Relaxed structures from a DFT study of P on Si's site next to a vacancy of Hf in HfSiO4 (I41/amd)

They can include metastable forms, forms that only their symmetry keeps from distorting, and reference structures, such as a clean host or a free molecule. Many lattices were held, and may come from another functional. Learned potentials proposed many of the starting structures, and made any amorphous part.

A supercell with the defect (15 Hf, 64 O, 1 P and 15 Si atoms, charge -1), relaxed in r2SCAN:
95
Lattice="-6.5812 -6.5812 -5.9708 -6.5812 6.5812 5.9708 -6.5812 6.5812 -5.9708" pbc="T T T"
O -13.164 0.442 -10.812
Si -13.166 1.66 -9.719
O -14.358 1.636 -8.624
O -11.952 1.655 -8.643
Hf -9.892 1.619 -8.193
O -9.836 -2.858 -7.8
O -9.831 -0.441 -7.781
O -9.983 3.723 -7.828
O -16.504 3.497 -7.519
O -13.26 3.751 -7.099
Si -9.836 -1.657 -6.653
Hf -13.19 1.646 -6.715
Si -16.371 4.791 -6.676
Si -9.905 4.918 -6.721
O -11.099 1.65 -6.303
O -8.675 1.676 -6.304
O -11.174 -1.649 -5.804
O -8.519 -1.67 -5.75
O -8.636 4.914 -5.703
O -17.655 5.095 -5.726
O -11.088 4.882 -5.625
O -15.219 4.873 -5.53
Hf -6.601 -1.63 -5.337
Si -9.887 1.646 -5.2
Hf -13.134 4.946 -5.167
Hf -6.569 4.952 -5.22
O -6.592 -3.717 -4.845
O -13.17 0.422 -4.8
O -6.655 0.437 -4.821
O -13.141 2.858 -4.794
O -6.556 2.873 -4.841
O -13.165 7.029 -4.755
O -9.857 2.921 -4.164
O -9.876 6.915 -4.227
O -9.901 0.535 -4.062
O -16.426 7.01 -4.121
Si -13.158 1.637 -3.733
Si -6.58 1.655 -3.749
Hf -16.423 4.933 -3.683
Hf -9.844 4.94 -3.72
Si -13.173 8.26 -3.712
O -5.762 -1.632 -3.357
O -7.759 4.942 -3.356
O -14.346 4.932 -3.28
O -11.916 4.94 -3.32
O -5.351 4.945 -3.337
O -8.315 -1.252 -2.743
O -14.381 1.646 -2.66
O -5.367 1.644 -2.672
O -11.963 1.643 -2.634
O -7.767 1.695 -2.645
O -11.981 8.226 -2.62
O -14.398 8.282 -2.644
Hf -9.843 1.639 -2.327
Hf -9.876 8.255 -2.312
Hf -3.305 1.658 -2.23
Si -13.114 4.938 -2.247
Si -6.566 4.952 -2.248
Si -6.774 -1.546 -2.103
O -9.26 -0.584 -1.808
O -3.404 -0.449 -1.83
O -9.843 3.703 -1.796
O -9.832 6.127 -1.825
O -13.058 3.711 -1.193
O -6.614 3.731 -1.189
O -13.1 6.161 -1.191
O -6.608 6.173 -1.191
O -13.178 10.357 -1.209
O -6.505 -0.382 -1.037
Hf -13.167 1.665 -0.769
Hf -13.165 8.211 -0.751
Hf -6.571 1.695 -0.72
Si -9.819 4.932 -0.722
O -11.06 1.499 -0.378
O -2.076 1.61 -0.357
O -8.637 1.639 -0.313
O -4.498 1.67 -0.339
O -11.14 8.109 -0.275
O -8.64 8.139 -0.281
O -11.065 4.945 0.352
O -8.64 4.933 0.405
Si -9.87 1.614 0.734
Hf -6.458 4.953 0.739
Si -9.89 8.19 0.743
Si -3.283 1.638 0.761
O -6.593 2.885 1.174
O -9.94 2.855 1.791
O -9.91 9.433 1.805
O -3.269 2.751 1.886
O -9.89 6.994 1.861
Hf -9.949 4.927 2.25
O -5.516 4.968 2.737
O -7.9 4.915 2.828
P -6.645 4.94 3.726
O -6.65 6.117 4.748

A supercell with the defect (15 Hf, 64 O, 1 P and 15 Si atoms, charge -1), relaxed in HSE06:
95
Lattice="-6.5812 -6.5812 -5.9708 -6.5812 6.5812 5.9708 -6.5812 6.5812 -5.9708" pbc="T T T"
O -13.162 0.443 -10.813
Si -13.164 1.66 -9.721
O -14.353 1.639 -8.624
O -11.952 1.656 -8.643
Hf -9.89 1.621 -8.195
O -9.835 -2.855 -7.808
O -9.834 -0.442 -7.79
O -9.984 3.726 -7.832
O -16.499 3.488 -7.51
O -13.264 3.754 -7.091
Si -9.832 -1.655 -6.664
Hf -13.189 1.646 -6.715
Si -16.372 4.783 -6.668
Si -9.905 4.919 -6.723
O -11.094 1.655 -6.307
O -8.676 1.678 -6.308
O -11.168 -1.65 -5.812
O -8.514 -1.666 -5.764
O -8.638 4.916 -5.705
O -17.652 5.083 -5.718
O -11.086 4.887 -5.625
O -15.22 4.873 -5.526
Hf -6.603 -1.631 -5.341
Si -9.884 1.656 -5.203
Hf -13.133 4.945 -5.165
Hf -6.57 4.951 -5.217
O -6.592 -3.723 -4.852
O -13.163 0.422 -4.803
O -6.653 0.441 -4.827
O -13.138 2.854 -4.795
O -6.558 2.871 -4.841
O -13.161 7.032 -4.757
O -9.853 2.928 -4.164
O -9.874 6.913 -4.23
O -9.898 0.554 -4.059
O -16.427 7.013 -4.123
Si -6.578 1.654 -3.75
Si -13.154 1.634 -3.733
Hf -16.423 4.934 -3.685
Hf -9.844 4.944 -3.72
Si -13.17 8.26 -3.712
O -5.8 -1.633 -3.36
O -7.757 4.943 -3.357
O -14.342 4.933 -3.283
O -11.918 4.94 -3.324
O -5.354 4.944 -3.34
O -8.336 -1.249 -2.71
O -14.374 1.643 -2.659
O -5.367 1.643 -2.672
O -11.962 1.643 -2.632
O -7.762 1.692 -2.645
O -11.98 8.226 -2.618
O -14.392 8.278 -2.642
Hf -9.84 1.65 -2.331
Hf -9.874 8.258 -2.315
Hf -3.304 1.657 -2.234
Si -13.113 4.938 -2.248
Si -6.564 4.952 -2.249
Si -6.791 -1.546 -2.096
O -9.268 -0.601 -1.809
O -3.404 -0.451 -1.835
O -9.842 3.71 -1.798
O -9.834 6.126 -1.826
O -13.056 3.713 -1.194
O -6.609 3.733 -1.189
O -13.095 6.159 -1.191
O -6.603 6.171 -1.191
O -13.176 10.358 -1.207
O -6.511 -0.384 -1.032
Hf -13.164 1.667 -0.77
Hf -13.16 8.208 -0.751
Hf -6.571 1.694 -0.72
Si -9.819 4.935 -0.72
O -11.056 1.508 -0.38
O -2.077 1.609 -0.362
O -8.637 1.64 -0.317
O -4.494 1.668 -0.344
O -11.137 8.11 -0.273
O -8.637 8.137 -0.279
O -11.06 4.944 0.358
O -8.64 4.933 0.406
Si -9.868 1.616 0.733
Hf -6.443 4.953 0.731
Si -9.887 8.19 0.743
Si -3.281 1.631 0.756
O -6.589 2.883 1.172
O -9.933 2.853 1.793
O -9.905 9.429 1.807
O -3.268 2.738 1.887
O -9.887 6.996 1.862
Hf -9.935 4.927 2.248
O -5.53 4.964 2.733
O -7.906 4.915 2.841
P -6.649 4.939 3.73
O -6.642 6.113 4.751

A supercell with the defect (15 Hf, 64 O, 1 P and 15 Si atoms, charge -1), relaxed in PBEsol:
95
Lattice="-6.5812 -6.5812 -5.9708 -6.5812 6.5812 5.9708 -6.5812 6.5812 -5.9708" pbc="T T T"
O -13.164 0.44 -10.822
Si -13.166 1.66 -9.72
O -14.36 1.636 -8.615
O -11.95 1.652 -8.632
Hf -9.891 1.619 -8.191
O -9.837 -2.858 -7.81
O -9.833 -0.439 -7.789
O -9.98 3.721 -7.834
O -16.511 3.494 -7.523
O -13.259 3.747 -7.094
Si -9.841 -1.657 -6.654
Hf -13.187 1.646 -6.716
Si -16.371 4.795 -6.675
Si -9.901 4.919 -6.719
O -11.1 1.647 -6.31
O -8.673 1.67 -6.31
O -11.185 -1.65 -5.8
O -8.519 -1.672 -5.742
O -8.632 4.916 -5.691
O -17.655 5.101 -5.711
O -11.087 4.883 -5.614
O -15.215 4.877 -5.524
Hf -6.6 -1.631 -5.34
Si -9.888 1.637 -5.195
Hf -13.134 4.946 -5.17
Hf -6.568 4.951 -5.221
O -6.591 -3.715 -4.854
O -6.554 2.874 -4.85
O -13.173 0.421 -4.811
O -6.654 0.432 -4.83
O -13.139 2.861 -4.805
O -13.167 7.026 -4.767
O -9.854 2.918 -4.153
O -9.877 6.919 -4.216
O -16.425 7.009 -4.11
O -9.903 0.521 -4.048
Si -13.157 1.637 -3.733
Si -6.579 1.654 -3.749
Hf -16.426 4.934 -3.686
Hf -9.843 4.939 -3.722
Si -13.173 8.258 -3.712
O -5.755 -1.635 -3.366
O -7.762 4.941 -3.365
O -14.351 4.93 -3.29
O -11.914 4.94 -3.331
O -5.35 4.944 -3.345
O -8.328 -1.248 -2.751
O -14.383 1.647 -2.652
O -5.364 1.645 -2.661
O -11.96 1.641 -2.625
O -7.767 1.693 -2.635
O -11.978 8.22 -2.612
O -14.4 8.283 -2.634
Hf -9.843 1.639 -2.321
Hf -9.876 8.249 -2.307
Hf -3.305 1.66 -2.229
Si -13.116 4.937 -2.249
Si -6.567 4.952 -2.247
Si -6.778 -1.547 -2.108
O -9.249 -0.576 -1.814
O -3.401 -0.445 -1.837
O -9.846 3.701 -1.808
O -9.833 6.129 -1.835
O -13.054 3.707 -1.187
O -6.622 3.729 -1.178
O -13.102 6.164 -1.185
O -6.614 6.175 -1.18
O -13.174 10.353 -1.201
O -6.499 -0.382 -1.032
Hf -13.169 1.663 -0.769
Hf -13.166 8.211 -0.753
Hf -6.57 1.693 -0.72
Si -9.821 4.932 -0.722
O -11.063 1.495 -0.387
O -2.075 1.614 -0.363
O -8.638 1.641 -0.324
O -4.5 1.677 -0.345
O -11.142 8.104 -0.286
O -8.638 8.139 -0.293
O -11.07 4.946 0.358
O -8.643 4.932 0.416
Si -9.872 1.616 0.736
Hf -6.47 4.953 0.738
Si -9.89 8.192 0.741
Si -3.282 1.648 0.767
O -6.595 2.887 1.166
O -9.944 2.858 1.803
O -9.91 9.438 1.812
O -3.268 2.767 1.901
O -9.89 6.994 1.87
Hf -9.955 4.928 2.254
O -5.503 4.969 2.726
O -7.901 4.911 2.811
P -6.641 4.939 3.721
O -6.65 6.118 4.756

A supercell with the defect (15 Hf, 64 O, 1 P and 15 Si atoms, charge -1), relaxed in RPBE:
95
Lattice="-6.5812 -6.5812 -5.9708 -6.5812 6.5812 5.9708 -6.5812 6.5812 -5.9708" pbc="T T T"
O -13.172 0.439 -10.809
Si -13.169 1.662 -9.717
O -14.367 1.643 -8.624
O -11.948 1.65 -8.641
Hf -9.893 1.617 -8.188
O -9.836 -2.859 -7.791
O -9.825 -0.437 -7.767
O -9.977 3.719 -7.83
O -16.55 3.501 -7.526
O -13.258 3.742 -7.112
Hf -13.19 1.647 -6.715
Si -16.379 4.798 -6.684
Si -9.898 4.919 -6.72
Si -9.838 -1.658 -6.637
O -11.106 1.644 -6.301
O -8.671 1.674 -6.296
O -11.177 -1.649 -5.782
O -8.53 -1.679 -5.711
O -8.629 4.911 -5.697
O -17.659 5.126 -5.728
O -11.09 4.881 -5.626
O -15.217 4.871 -5.54
Hf -6.606 -1.628 -5.333
Si -9.892 1.626 -5.193
Hf -13.137 4.946 -5.176
Hf -6.565 4.954 -5.221
O -6.592 -3.707 -4.838
O -13.181 0.42 -4.797
O -6.666 0.429 -4.814
O -13.138 2.866 -4.797
O -6.547 2.879 -4.841
O -13.176 7.021 -4.761
O -9.861 2.909 -4.158
O -9.88 6.929 -4.222
O -9.914 0.491 -4.066
O -16.421 7.006 -4.114
Si -13.162 1.641 -3.732
Si -6.581 1.657 -3.748
Hf -16.425 4.934 -3.682
Hf -9.843 4.939 -3.721
Si -13.178 8.255 -3.713
O -5.729 -1.635 -3.358
O -7.765 4.939 -3.354
O -14.355 4.924 -3.284
O -11.913 4.946 -3.321
O -5.346 4.949 -3.332
O -8.328 -1.283 -2.783
O -5.363 1.642 -2.669
O -14.39 1.659 -2.659
O -11.96 1.638 -2.634
O -7.775 1.703 -2.647
O -11.978 8.213 -2.624
O -14.406 8.288 -2.642
Hf -9.85 1.622 -2.328
Hf -9.88 8.256 -2.314
Hf -3.306 1.662 -2.224
Si -13.119 4.938 -2.249
Si -6.567 4.953 -2.243
Si -6.774 -1.552 -2.121
O -9.252 -0.586 -1.83
O -3.394 -0.442 -1.828
O -9.852 3.691 -1.798
O -9.827 6.131 -1.829
O -13.055 3.707 -1.192
O -6.617 3.727 -1.184
O -13.12 6.167 -1.191
O -6.613 6.179 -1.185
O -13.16 10.351 -1.208
O -6.501 -0.38 -1.053
Hf -13.171 1.666 -0.766
Hf -13.169 8.214 -0.751
Hf -6.574 1.695 -0.721
Si -9.821 4.929 -0.726
O -11.07 1.482 -0.379
O -8.639 1.63 -0.317
O -2.074 1.62 -0.349
O -4.506 1.681 -0.332
O -11.15 8.089 -0.275
O -8.641 8.151 -0.285
O -11.073 4.952 0.346
O -8.639 4.928 0.404
Si -9.876 1.611 0.735
Si -9.894 8.193 0.742
Si -3.285 1.666 0.773
Hf -6.466 4.953 0.75
O -6.595 2.888 1.177
O -9.95 2.861 1.787
O -9.924 9.445 1.802
O -3.272 2.799 1.891
O -9.881 6.993 1.863
Hf -9.955 4.928 2.248
O -5.455 4.98 2.744
O -7.873 4.907 2.798
P -6.615 4.942 3.717
O -6.655 6.126 4.748

A supercell with the defect (29 Hf, 120 O, 1 P and 29 Si atoms, charge -1), relaxed in r2SCAN:
179
Lattice="9.8718 3.2906 8.9562 3.2906 -9.8718 -8.9562 -3.2906 9.8718 -8.9562" pbc="T T T"
O -0.003 0.435 -16.763
Si -0.009 1.663 -15.689
O 1.205 -1.642 -15.258
O 1.211 1.675 -14.612
Hf 3.267 1.649 -14.178
O 3.254 -0.421 -13.753
O -0.101 3.747 -13.063
Si 3.283 -1.639 -12.678
Hf -0.03 1.644 -12.682
O 2.096 -4.942 -12.284
O 2.07 1.663 -12.281
O 4.501 1.656 -12.283
O 2.081 -1.646 -11.59
O 4.521 -1.625 -11.626
Si 3.327 -4.938 -11.235
Si 3.284 1.652 -11.202
Hf 0.016 4.943 -11.118
O 0.026 0.426 -10.765
O 6.576 0.427 -10.829
O 6.611 2.844 -10.806
O 0.017 2.86 -10.768
O 3.378 -6.167 -10.178
O 3.378 -3.71 -10.176
O 3.277 0.432 -10.128
O 3.3 2.86 -10.12
Hf 3.271 -8.242 -9.718
Hf 3.271 -1.639 -9.703
Si 0.008 1.644 -9.697
Si 6.586 1.629 -9.724
Hf 3.308 4.945 -9.701
O 1.203 -1.645 -9.282
O 5.375 -1.641 -9.301
O 1.225 4.931 -9.253
O 5.374 4.923 -9.322
O -1.207 4.942 -9.236
O 5.362 1.597 -8.66
O 7.804 1.582 -8.655
O 5.379 -4.913 -8.599
O 1.22 1.671 -8.617
O -1.204 8.265 -8.603
Hf 3.263 -4.932 -8.339
Si 6.584 -1.654 -8.217
Hf 3.294 1.646 -8.217
Si 6.582 4.914 -8.207
Si 0.013 4.951 -8.176
O 3.246 -7.006 -7.826
O 3.264 -2.853 -7.828
O 3.3 -0.432 -7.803
O 3.303 3.722 -7.803
O 3.299 6.155 -7.791
O 6.579 3.606 -7.233
O 6.575 -2.875 -7.145
O 6.592 -0.452 -7.132
O 0.005 3.737 -7.107
O 6.582 6.029 -7.082
O 0.002 6.169 -7.109
Hf 6.554 -4.931 -6.716
Si 3.301 -1.654 -6.728
Hf 6.582 1.63 -6.723
Hf -0.007 1.663 -6.714
Si 3.293 4.936 -6.725
Hf -0.03 8.241 -6.696
O 4.089 -4.922 -6.345
O 2.075 1.646 -6.3
O 4.499 1.633 -6.312
O 8.66 1.636 -6.311
O 4.404 8.256 -6.208
O 2.028 8.208 -6.139
O 1.547 -4.538 -5.723
O 4.519 -1.665 -5.654
O 2.07 4.947 -5.658
O 8.648 -1.659 -5.634
O 2.113 -1.61 -5.623
O 4.477 4.885 -5.621
O 8.678 4.91 -5.628
Hf 6.58 4.961 -5.314
Hf 6.579 -1.637 -5.215
Si 3.29 1.639 -5.229
Si 9.863 1.645 -5.219
Hf -0.001 4.94 -5.221
P 3.269 8.228 -5.226
Si 3.091 -4.843 -5.086
O 6.508 -6.133 -4.837
O 6.495 -3.734 -4.831
O -0.013 0.418 -4.832
O 6.575 0.422 -4.796
O 6.582 2.844 -4.848
O 0.005 2.852 -4.803
O -0.035 7.017 -4.793
O 6.529 6.779 -4.534
O 3.288 7.059 -4.191
O 3.241 9.404 -4.204
O 9.857 -3.716 -4.15
O 3.313 0.438 -4.137
O 9.863 0.426 -4.148
O 3.265 2.849 -4.143
O 9.884 2.855 -4.14
O 3.36 -3.684 -4.008
Hf 3.316 4.894 -3.756
Si 6.545 -4.936 -3.733
Hf 3.305 -1.617 -3.694
Hf 9.874 -1.642 -3.694
Si 0.003 1.623 -3.742
Si 6.576 1.662 -3.74
Si 6.661 8.077 -3.698
O 1.237 4.947 -3.363
O 7.791 -1.665 -3.308
O 1.246 -1.633 -3.301
O 5.374 -1.634 -3.325
O 5.321 4.81 -3.267
O 7.819 4.838 -3.269
O 7.786 -4.931 -2.69
O 1.217 1.601 -2.664
O 5.361 1.676 -2.656
O 7.788 1.651 -2.655
O 5.387 8.376 -2.729
O 5.362 -4.971 -2.628
O 7.814 8.162 -2.549
Hf 9.869 -4.909 -2.233
Si 6.575 -1.644 -2.228
Hf 3.29 1.648 -2.228
Hf 9.864 1.63 -2.22
Si 6.57 4.903 -2.25
Hf 3.299 8.234 -2.231
O 9.908 -2.853 -1.829
O 3.332 -0.421 -1.794
O 9.902 -0.436 -1.829
O 3.239 3.721 -1.812
O 3.3 6.155 -1.846
O 3.32 -2.846 -1.747
O 6.525 -2.875 -1.178
O 6.531 -0.414 -1.178
O 6.537 6.147 -1.186
O 6.584 3.721 -1.124
O 6.626 10.296 -1.145
Si 3.288 4.946 -0.75
Si 3.337 -1.622 -0.691
Si 9.902 -1.644 -0.692
Hf 6.582 1.641 -0.743
Hf 6.598 8.226 -0.73
O 11.079 -4.954 -0.362
O 4.504 8.222 -0.356
O 2.064 1.63 -0.328
O 4.495 1.67 -0.323
O 8.653 1.653 -0.332
O 8.562 -1.641 0.156
O 11.217 -1.638 0.214
O 4.496 4.937 0.336
O 8.655 4.968 0.327
O 4.528 -1.619 0.415
Si 3.277 1.654 0.748
Hf 6.579 4.932 0.731
Hf 6.578 11.517 0.739
Hf 6.707 -1.641 0.755
Si 9.861 1.648 0.771
O 6.559 0.434 1.17
O 6.576 2.866 1.175
O 6.566 7.012 1.16
O 6.58 9.437 1.171
O 3.289 0.452 1.843
O 3.258 2.879 1.818
O 9.876 2.937 1.787
O 9.838 0.542 1.913
Si 6.573 1.646 2.242
Si 6.575 8.222 2.251
O 7.766 4.952 2.646
O 5.322 4.939 2.659
O 5.352 1.656 3.319
O 7.772 1.665 3.338
O 7.792 8.221 3.322
Hf 9.9 1.639 3.634
Si 6.556 4.948 3.725
O 10.473 -0.581 4.166
O 6.571 3.728 4.801
Hf 6.588 1.678 5.204
O 8.696 1.506 5.586
O 8.656 4.924 6.286
Si 9.886 1.612 6.7
O 9.833 2.841 7.77
